Relaxed structures: MgSe/Cd0.8125Mg0.1875Se on GaSb(001)

Each layer is strained to the substrate's lattice, and an alloy is one quasirandom cell.

A superlattice of the two layers (Cd19Mg29Se48), relaxed in r2SCAN:
96
Lattice="8.6394 0 0 0 8.6394 0 0 0 35.0911" pbc="T T T"
Mg 4.325 4.333 0.702
Mg 8.634 4.332 0.698
Mg 4.326 8.628 0.698
Mg 8.634 8.627 0.681
Se 2.157 4.328 2.106
Se 6.482 4.323 2.122
Se 2.155 8.631 2.095
Se 6.485 8.636 2.112
Mg 2.158 2.158 3.511
Mg 6.481 2.158 3.525
Mg 2.158 6.481 3.527
Mg 6.481 6.481 3.532
Se 0.004 2.158 4.935
Se 4.316 2.158 4.932
Se 0.002 6.481 4.943
Se 4.318 6.481 4.94
Mg 4.318 4.318 6.35
Mg 0.001 0.001 6.353
Mg 4.318 0.001 6.352
Mg 0.001 4.318 6.351
Se 2.16 0 7.766
Se 6.479 0 7.765
Se 2.16 4.319 7.765
Se 6.479 4.319 7.764
Mg 2.158 2.159 9.178
Mg 6.48 2.159 9.178
Mg 2.159 6.479 9.178
Mg 6.48 6.479 9.178
Se 0 2.156 10.591
Se 4.319 2.158 10.587
Se 0 6.482 10.593
Se 4.318 6.48 10.589
Mg 0.001 0.001 12.013
Mg 4.317 0.001 12.001
Mg 0.002 4.318 12
Mg 4.317 4.318 11.997
Se 2.166 0.004 13.425
Se 6.472 0.002 13.416
Se 2.161 4.314 13.414
Se 6.478 4.317 13.404
Mg 2.171 2.164 14.841
Mg 6.468 2.164 14.824
Mg 2.172 6.475 14.824
Mg 6.468 6.474 14.815
Se 8.63 2.158 16.216
Se 4.323 6.421 16.238
Se 8.636 6.483 16.195
Se 4.328 2.214 16.257
Mg 4.332 4.324 17.736
Cd 4.337 8.631 17.727
Cd 8.621 4.329 17.75
Cd 8.623 8.634 17.754
Se 2.214 4.323 19.189
Se 6.419 4.381 19.24
Se 2.17 8.638 19.256
Se 6.469 8.586 19.307
Cd 6.46 2.183 20.739
Cd 2.18 2.182 20.752
Cd 2.181 6.46 20.765
Mg 6.461 6.462 20.759
Se 8.589 6.472 22.206
Se 4.321 2.217 22.312
Se 8.637 2.168 22.251
Se 4.375 6.42 22.268
Mg 4.32 4.331 23.769
Cd 8.635 4.334 23.78
Cd 4.325 8.627 23.751
Cd 8.636 8.627 23.76
Se 2.213 4.323 25.239
Se 6.422 4.32 25.244
Se 6.476 -0.001 25.3
Se 2.165 8.637 25.29
Cd 2.177 2.176 26.809
Cd 6.463 2.178 26.808
Cd 2.179 6.463 26.808
Cd 6.461 6.461 26.807
Se 8.636 2.169 28.323
Se -0.001 6.472 28.312
Se 4.323 2.212 28.381
Se 4.321 6.421 28.373
Cd 4.335 8.634 29.841
Cd 8.625 8.636 29.844
Mg 4.329 4.32 29.853
Cd 8.624 4.326 29.869
Se 2.213 4.322 31.313
Se 6.421 4.376 31.357
Se 2.16 8.638 31.359
Se 6.48 8.587 31.405
Cd 2.167 2.175 32.869
Cd 6.474 2.175 32.853
Cd 2.167 6.466 32.881
Mg 6.475 6.466 32.867
Se 8.584 6.471 34.348
Se 4.323 2.161 34.417
Se 8.636 2.168 34.397
Se 4.378 6.477 34.367
